Relaxed structures: amorphous Zn58Ga22W20 oxide

A learned potential made each cell by melting and quenching, and DFT then relaxed it at 0 K.

A cell of the glass, with its volume free (Ga8O59W8Zn23), relaxed in r2SCAN+rVV10:
98
Lattice="10.7522 0 0 0 10.7522 0 0 0 10.7522" pbc="T T T"
O 3.225 2.46 0.156
O 0.429 2.354 0.531
W 9.649 1.092 0.782
Ga 1.968 1.177 0.8
O 8.715 2.757 0.897
O 4.027 5.328 0.915
O 10.404 8.005 0.906
O 5.026 8.09 0.943
W 6.362 9.226 1.127
O 0.321 10.737 1.114
O 6.554 5.357 1.201
Zn 3.343 7.187 1.378
O 5.529 0.062 1.502
O 5.655 2.83 1.539
O 8.289 0.122 1.63
Zn 8.383 5.145 1.857
O 1.243 6.016 1.973
W 5.126 4.46 2.105
O 7.359 8.483 2.369
W 0.038 7.295 2.504
O 2.234 1.03 2.635
Zn 5.551 1.345 2.918
O 9.15 6.705 2.969
O 10.037 1.385 3.114
O 3.469 3.946 3.081
O 3.334 6.621 3.309
O 0.738 8.703 3.295
Zn 0.8 10.673 3.303
Ga 8.401 0.522 3.471
O 1.157 3.623 3.576
O 8.885 4.264 3.703
O 5.921 4.82 3.688
Ga 2.782 2.296 3.812
O 7.152 1.728 3.919
Ga 10.22 3.02 3.909
W 2.101 5.3 3.864
Zn 7.335 8.374 4.327
O 4.377 1.458 4.4
O 0.523 6.129 4.379
O 5.458 8.844 4.414
O 8.576 9.86 4.534
Zn 7.175 3.488 4.591
Zn 4.197 7.52 4.889
Zn 9.418 5.739 5.047
Zn 4.985 10.432 5.184
O 0.735 10.512 5.245
O 2.725 5.083 5.467
O 2.291 2.279 5.637
O 7.994 7.017 5.566
O 2.424 7.95 5.661
O 10.085 2.787 5.78
Zn 9.339 10.073 6.225
O 3.106 10.444 6.191
O 7.137 4.142 6.366
Ga 6.716 5.896 6.397
O 4.987 6.501 6.356
W 1.44 9.234 6.365
O 10.496 8.403 6.463
W 3.553 1.486 6.694
O 5.356 0.71 6.802
O 4.513 3.1 7.093
Zn 3.916 4.964 7.11
O 9.643 5.706 7.202
O 7.969 1.714 7.364
W 9.68 2.087 7.387
Ga 8.841 7.572 7.357
O 10.442 0.498 7.486
O 7.952 9.411 7.509
Zn 6.301 2.752 7.769
Zn 0.523 5.063 7.86
O 2.275 4.483 8.106
O 7.211 6.622 8.11
Zn 5.326 7.461 8.244
O 1.748 9.289 8.156
Zn 6.221 10.374 8.244
O 2.716 1.404 8.253
O 10.116 3.319 8.657
Zn 8.381 5.035 8.745
O 4.704 9.151 8.716
O 4.493 5.832 8.946
O 9.682 7.96 8.999
Zn 2.666 3.113 9.291
O 6.937 3.893 9.316
Zn 8.834 9.632 9.291
O 6.093 1.255 9.464
Ga 3.018 9.194 9.544
Zn 2.705 5.944 9.699
O 9.216 0.675 9.849
O 0.783 5.547 9.862
Zn 5.864 5.304 10.112
Ga 10.292 6.838 10.241
O 7.194 9.232 10.299
Zn 4.521 1.009 10.468
O 2.497 7.7 10.486
Zn 7.096 2.439 10.61
Zn 10.51 4.004 10.66
O 9.112 5.427 10.732
O 2.999 10.594 10.711

A cell of the glass, with its volume free (Ga10O62W8Zn23), relaxed in r2SCAN+rVV10:
103
Lattice="10.9045 0 0 0 10.9045 0 0 0 10.9045" pbc="T T T"
O 2.559 2.11 0.033
O 5.549 1.097 0.211
O 9.243 4.828 0.162
Zn 7.444 5.509 0.286
O 8.399 7.525 0.451
O 2.792 8.376 0.548
O 5.833 6.465 0.872
W 6.713 2.279 0.986
O 1.399 0.038 1.07
O 8.352 1.615 1.094
O 4.077 3.737 1.116
O 0.479 6.285 1.274
Zn 10.156 7.799 1.491
Zn 3.855 1.779 1.552
O 10.774 3.147 1.616
O 6.757 4.026 1.662
Ga 10.272 4.885 1.832
Zn 2.276 6.946 1.786
O 6.747 9.716 1.803
Zn 6.779 7.763 1.951
Zn 4.895 5.218 2.286
O 3.961 10.899 2.265
Zn 9.774 1.961 2.636
Ga 2.237 10.463 2.649
O 6.047 1.673 2.718
Zn 8.503 9.983 2.933
O 9.072 5.562 3.026
O 3.58 6.409 3.046
Ga 5.622 10.582 3.103
O 9.733 8.423 3.216
O 1.892 8.75 3.271
O 9.942 0.271 3.388
Zn 7.621 4.328 3.399
O 3.467 2.53 3.459
O 7.093 7.393 3.817
O 1.62 0.79 3.976
O 8.623 2.766 4.043
O 5.795 4.563 4.119
O 1.286 4.121 4.203
Zn 3.679 7.932 4.164
Zn 5.275 2.738 4.28
Ga 0.427 8.44 4.321
O 4.97 9.283 4.286
O 7.194 10.502 4.303
Ga 8.917 6.966 4.412
W 2.079 2.578 4.652
Ga 10.793 0.484 5.028
O 10.81 6.84 5.004
Zn 7.886 1.251 5.127
Ga 6.61 8.806 5.166
Zn 6.303 5.947 5.332
Zn 9.192 3.855 5.521
O 5.68 1.367 5.622
O 8.255 5.63 5.644
Zn 0.742 5.295 5.695
O 0.284 9.663 5.675
O 0.525 2.071 5.775
O 8.446 8.385 5.786
O 3.099 2.809 6.082
O 2.869 7.957 6.061
O 9.28 0.477 6.283
O 5.817 7.473 6.306
O 7.86 2.845 6.589
Ga 9.532 9.564 6.597
O 10.381 4.467 6.917
O 2.271 5.347 6.942
O 6.044 9.893 7.03
W 5.626 0.749 7.331
Zn 8.98 5.944 7.438
W 2.811 6.936 7.501
Zn 10.779 2.709 7.627
O 5.588 2.78 7.829
O 4.006 0.676 8.019
Zn 3.042 2.405 7.955
Ga 5.817 8.195 8.047
W 7.311 3.192 8.294
O 7.477 4.958 8.359
O 4.372 6.847 8.386
O 9.735 9.603 8.409
O 7.081 0.956 8.471
O 1.301 1.918 8.678
O 1.616 7.536 8.71
O 7.545 7.802 8.67
O 9.139 2.556 8.847
O 9.841 6.844 8.905
Zn 8.965 0.481 9.009
O 3.639 3.896 9.04
O 1.842 10.312 9.385
W 8.899 8.387 9.729
O 5.252 8.936 9.681
Zn 10.801 5.775 10.126
O 6.94 3.141 10.223
O 1.074 4.258 10.247
Ga 1.534 8.681 10.208
W 1.296 0.848 10.309
O 8.114 9.975 10.268
O 10.415 0.994 10.385
W 2.876 4.159 10.596
Zn 9.789 2.937 10.724
Zn 4.45 7.512 10.736
O 10.668 8.631 10.71
Zn 6.207 10.138 10.809
O 3.173 5.89 10.865

A cell of the glass, with its volume free (Ga8O59W8Zn23), relaxed in r2SCAN+rVV10:
98
Lattice="10.8733 0 0 0 10.8733 0 0 0 10.8733" pbc="T T T"
O 4.729 3.071 0.1
Ga 3.927 1.43 0.345
O 8.601 3.939 0.314
O 5.191 0.07 0.415
O 0.412 4.927 0.364
W 6.819 3.672 0.46
Zn 0.228 3.02 0.583
O 3.277 5.636 0.688
O 9.745 8.51 1.04
O 6.89 1.926 1.065
W 7.49 7.874 1.322
O 7.451 9.67 1.315
O 1.37 7.474 1.458
Zn 9.672 4.983 1.631
Zn 1.287 0.665 1.722
O 6.198 4.811 1.693
Zn 1.726 5.335 1.948
O 5.849 7.566 1.928
Zn 6.224 0.289 2.031
Zn 4.699 5.988 2.012
O 3.264 1.111 2.159
O 0.083 2.005 2.151
O 8.464 6.58 2.326
W 0.178 8.478 2.329
O 2.893 3.73 2.645
O 1.267 9.887 2.727
O 8.489 3.874 3.038
O 0.226 4.965 3.012
Zn 9.648 2.411 3.386
O 9.516 9.823 3.378
O 3.356 6.252 3.455
W 3.345 2.336 3.606
Ga 7.943 5.406 3.77
O 0.029 7.533 3.799
O 6.478 10.555 3.784
O 4.987 2.76 4.119
W 8.149 10.28 4.442
O 8.551 1.223 4.514
O 3.48 0.16 4.568
O 6.335 5.781 4.587
O 7.839 8.278 4.576
Zn 1.659 10.054 4.665
Ga 10.819 4.86 4.775
O 2.197 2.467 4.983
W 2.83 6.647 5.118
O 9.207 5.734 5.195
O 2.529 8.412 5.175
O 10.443 3.145 5.344
Zn 9.565 7.663 5.269
O 0.398 0.192 5.517
Zn 5.704 4.128 5.484
O 5.303 8.696 5.533
Ga 6.551 7.34 5.612
O 1.45 5.575 5.652
W 4.457 10.241 5.882
Ga 0.678 1.868 6.142
Zn 8.669 2.45 6.072
O 4.152 6.283 6.185
O 8.251 10.174 6.293
O 5.61 0.573 6.447
O 7.448 3.8 6.547
O 10.729 8.337 6.564
O 4.751 3.43 6.965
Zn 10.227 10.208 7.006
Zn 8.416 5.353 7.146
O 7.334 7.01 7.225
O 9.778 1.398 7.308
O 3.415 9.915 7.259
Zn 7.104 0.173 7.622
Zn 3.047 3.597 7.553
O 1.759 2.092 7.664
Zn 6.249 3.25 8.102
O 9.968 5.707 8.193
Ga 10.437 7.499 8.181
O 0.952 10.525 8.334
Zn 2.191 8.907 8.455
O 7.364 1.76 8.744
Zn 7.547 8.211 8.715
O 9.404 8.877 8.864
O 2.441 4.65 8.998
O 6.505 9.833 9.005
Ga 9.236 1.682 9.063
O 1.157 7.356 9.096
W 1.525 1.075 9.321
Zn 0.575 5.182 9.317
O 3.315 0.717 9.496
O 0.035 2.339 9.615
O 6.477 4.319 9.685
O 3.432 8.512 9.847
Zn 4.807 9.66 9.844
Zn 7.087 0.356 10.438
O 8.987 0.491 10.409
Zn 10.061 9.816 10.429
O 7.435 7.34 10.524
Ga 3.22 4.071 10.552
Zn 2.433 7.14 10.615
O 0.935 10.866 10.796
O 2.206 2.434 10.864

A cell of the glass, with its volume free (Ga8O59W8Zn23), relaxed in r2SCAN+rVV10:
98
Lattice="10.9823 0 0 0 10.9823 0 0 0 10.9823" pbc="T T T"
Zn 9.933 6.042 0.159
W 1.222 1.915 0.293
O 9.164 7.789 0.655
O 9.71 10.861 0.689
O 2.489 0.768 0.774
O 5.26 4.847 1.011
O 5.867 8.009 1.226
O 1.285 9.07 1.255
O 9.234 4.867 1.492
W 1.429 7.321 1.451
Zn 9.667 3.029 1.655
Zn 7.701 8.223 1.824
O 0.559 2.436 1.862
O 3.124 7.042 1.9
Ga 8.937 0.083 2.333
Zn 5.831 4.038 2.599
O 7.366 10.065 2.635
O 8.615 1.817 2.653
O 0.281 6.746 2.738
Zn 5.706 0.4 2.809
O 4.241 10.203 2.799
Zn 4.353 8.25 2.861
O 5.777 2.267 3.064
Ga 8.962 5.446 3.171
O 8.361 7.246 3.44
Zn 10.149 8.157 3.405
O 9.987 10.058 3.435
O 7.187 4.926 3.741
O 5.388 6.866 3.752
Zn 7.429 2.287 4.062
Ga 3.154 10.511 4.246
O 9.884 4.385 4.361
O 1.376 10.938 4.354
Zn 7.619 9.701 4.597
O 3.285 8.728 4.763
O 6.384 0.268 4.899
O 1.543 2.746 4.919
W 6.726 6.493 4.895
Ga 0.605 4.248 5.12
O 0.191 8.501 5.076
W 10.826 10.5 5.218
O 9.875 1.031 5.304
O 1.778 5.679 5.271
O 3.872 0.815 5.456
Zn 1.821 7.63 5.6
O 6.61 8.26 5.595
O 7.711 2.905 5.804
O 8.494 6.198 5.812
O 9.061 9.542 5.886
Ga 2.93 2.379 5.997
Ga 8.876 4.354 6.136
Zn 4.658 8.369 6.126
O 5.916 5.637 6.201
O 4.055 3.865 6.258
Zn 9.763 7.646 6.356
Ga 3.1 5.376 6.545
W 5.546 0.419 6.573
Zn 8.622 1.449 6.755
O 10.645 4.341 6.832
O 3.462 7.137 6.933
O 0.503 10.524 6.955
Zn 5.976 3.763 7.079
O 7.25 0.177 7.326
O 4.815 9.944 7.287
O 5.303 1.928 7.457
O 0.403 7.3 7.471
Zn 7.964 9.449 7.616
O 2.335 2.161 7.741
O 7.818 4.288 7.851
Zn 0.695 1.304 7.95
Ga 0.305 5.557 8.124
O 8.698 7.776 8.12
O 9.749 1.746 8.287
O 2.156 5.254 8.272
Zn 8.104 6.06 8.422
Zn 0.368 9.109 8.375
Zn 2.716 7.268 8.785
Zn 3.025 3.547 8.888
O 9.648 10.027 9.036
O 4.909 4.192 9.085
Zn 9.063 3.476 9.26
O 9.912 5.287 9.354
O 1.919 8.875 9.374
O 6.824 9.041 9.567
O 4.402 7.122 9.79
O 0.67 0.684 9.889
W 9.452 0.648 10.028
O 7.755 0.901 10.027
O 6.898 6.289 10.031
Zn 8.773 8.45 9.964
W 6.045 4.739 10.395
O 7.352 3.582 10.519
W 5.409 8.424 10.501
O 2.071 3.299 10.565
O 10.068 2.409 10.734
O 4.332 9.787 10.691
Zn 2.339 10.059 10.776
O 0.967 6.451 10.942

A cell of the glass, with its volume free (Ga10O63W8Zn24), relaxed in r2SCAN+rVV10:
105
Lattice="11.1285 0 0 0 11.1285 0 0 0 11.1285" pbc="T T T"
O 1.899 7.343 0.205
O 5.383 8.156 0.281
Zn 6.975 2.334 0.515
O 6.917 4.298 0.507
Zn 2.04 9.356 0.554
O 4.414 5.399 0.876
Zn 9.697 8.902 0.882
W 0.63 6.322 1.085
O 1.103 4.61 1.276
O 8.969 10.71 1.257
O 0.348 9.583 1.484
Zn 3.524 1.035 1.663
O 3.677 9.672 1.658
Zn 0.098 0.358 1.847
O 10.266 7.103 1.86
W 5.145 8.683 1.946
Ga 7.61 5.148 2.023
O 7.285 6.975 2.077
O 7.285 1.762 2.322
Zn 11.092 3.568 2.334
O 9.141 4.246 2.603
O 6.415 9.827 2.575
Ga 7.774 11.101 2.627
O 4.457 2.19 2.726
O 2.034 0.228 2.766
Zn 4.69 5.492 2.8
O 1.452 6.837 2.829
O 10.718 1.842 2.865
O 4.638 7.418 3.081
Zn 0.318 8.498 3.173
O 6.319 4.608 3.33
Zn 8.515 7.644 3.303
Zn 8.939 2.257 3.539
Zn 6.2 2.603 3.767
O 3.367 4.649 3.859
O 9.75 8.856 4.067
Ga 3.608 2.877 4.216
O 0.539 4.521 4.22
O 8.372 0.438 4.275
Ga 1.945 5.724 4.261
Zn 9.829 5.004 4.353
O 1.571 9.273 4.491
W 1.937 0.026 4.568
O 2.118 1.983 4.702
O 8.571 6.29 4.841
Zn 6.861 5.421 5.033
Zn 9.701 10.548 5.111
Zn 0.427 2.688 5.202
O 9.679 3.052 5.219
O 0.305 0.367 5.305
O 4.974 2.407 5.381
O 3.482 11.023 5.445
O 7.32 3.48 5.57
O 2.683 6.75 5.641
O 7.58 8.642 5.84
O 0.02 7.045 6.004
Zn 9.339 7.763 6.004
Ga 1.52 8.113 5.968
O 4.788 8.737 6.426
Zn 4.675 0.861 6.662
O 5.861 5.787 6.655
W 8.673 3.131 6.88
Zn 5.555 3.685 6.852
O 3.591 4.313 6.918
Zn 4.202 6.776 6.893
O 10.01 9.68 6.921
O 1.177 3.173 6.977
W 6.383 9.252 6.996
O 6.486 11.053 7.026
O 1.631 9.446 7.243
Zn 10.83 5.751 7.349
O 8.73 1.453 7.458
O 10.014 4.078 7.592
Zn 7.262 5.834 8.034
O 9.014 6.651 7.977
W 2.327 3.893 8.078
O 7.403 3.851 8.056
O 5.296 2.116 8.151
W 11.092 9.903 8.336
O 0.507 0.497 8.352
Zn 7.038 1.302 8.522
O 1.342 5.392 8.493
O 3.435 7.72 8.522
Ga 3.09 9.528 8.487
O 4.088 11.028 8.474
O 6.696 8.552 8.597
O 0.158 8.041 8.912
O 2.458 2.333 9.134
Zn 1.888 7.051 9.385
O 3.773 4.548 9.509
Ga 4.176 1.511 9.571
Ga 9.76 7.156 9.579
O 6.157 5.906 9.704
O 9.864 10.142 9.684
O 1.724 9.972 9.825
Ga 1.459 0.826 10.009
O 7.833 1.276 10.272
Zn 6.854 7.653 10.362
W 5.197 4.629 10.64
Ga 9.39 0.475 10.748
O 10.776 6.027 10.667
O 8.652 7.943 10.749
O 5.176 2.698 10.757
O 3.093 0.792 11.004
O 11.106 1.145 11.094

A cell of the glass, with its volume free (Ga8O59W8Zn23), relaxed in r2SCAN+rVV10:
98
Lattice="11.1181 0 0 0 11.1181 0 0 0 11.1181" pbc="T T T"
O 3.572 8.059 0.013
W 6.932 2.675 0.227
O 0.07 4.056 0.156
Ga 7.873 6.004 0.294
O 4.578 0.473 0.395
W 0.678 2.432 0.547
O 1.541 6.416 0.496
O 8.332 9.672 0.538
O 7.902 4.131 0.707
O 2.526 3.123 0.821
Zn 10.895 5.832 1.001
Zn 3.019 5.024 1.059
O 9.193 0.833 1.49
O 5.295 9.242 1.486
O 7.249 6.89 1.717
O 6.766 1.896 1.838
Zn 7.152 8.792 1.828
Ga 3.933 7.985 1.871
O 4.202 6.155 2.047
O 0.273 2.024 2.148
Zn 5.172 0.025 2.172
O 10.071 5.319 2.683
Zn 5.962 5.959 2.823
O 7.009 10.63 2.998
W 8.348 0.73 3.056
O 6.208 4.194 3.518
O 4.474 0.997 3.638
O 3.415 8.62 3.556
O 1.065 6.563 3.744
Zn 5.037 2.741 3.796
O 8.296 2.267 4.02
O 9.436 10.835 4
O 6.272 7.546 4.091
W 10.494 6.189 4.188
O 9.797 7.826 4.278
O 2.017 2.947 4.449
Ga 7.624 3.895 4.615
O 8.452 5.596 4.83
Zn 2.237 7.501 4.867
Ga 4.746 8.199 4.856
Zn 3.688 10.996 4.958
O 1.655 10.856 5.119
Zn 9.065 9.398 5.227
O 4.434 3.687 5.473
O 3.856 6.689 5.498
Ga 7.343 6.962 5.49
O 10.867 5.312 5.795
W 2.759 2.9 5.993
O 4.45 9.549 6.059
O 7.842 8.509 6.328
O 3.492 1.28 6.406
O 7.691 3.614 6.428
O 1.416 8.373 6.437
Ga 4.598 5.328 6.495
W 0.924 10.094 6.531
O 10.296 10.191 6.459
Zn 9.212 4.749 6.795
O 6.207 6.329 6.851
O 1.237 2.69 7.108
O 2.844 4.589 7.117
Zn 0.863 4.695 7.396
Zn 6.624 2.615 7.662
O 6.14 0.847 7.765
Zn 4.342 8.943 7.902
O 5.384 4.256 7.967
O 8.512 6.24 8.062
O 1.284 10.992 8.076
Zn 4.305 0.694 8.157
Zn 7.42 7.922 8.151
O 10.298 4.15 8.318
Ga 6.945 5.187 8.46
Zn 1.575 1.706 8.689
O 3.554 7.306 8.663
Zn 7.114 10.717 8.717
O 0.946 6.073 8.846
Zn 3.768 4.129 8.985
O 6.123 9.047 9.025
O 3.45 2.246 9.116
O 8.979 10.551 9.127
Zn 10.093 5.912 9.223
O 3.618 10.311 9.151
O 7.552 3.498 9.301
Zn 9.395 2.955 9.446
O 1.276 8.54 9.746
W 2.125 7.003 9.889
O 6.623 6.204 10.023
Zn 1.731 10.354 9.994
O 3.464 5.421 10.296
Zn 4.9 6.853 10.25
O 7.67 1.211 10.516
O 10.363 1.678 10.49
O 1.751 1.118 10.653
Zn 4.744 9.783 10.687
O 9.55 6.484 10.924
W 9.363 10.903 10.86
Ga 3.64 1.903 10.967
O 5.24 3.132 10.983
O 10.986 10.289 11.075
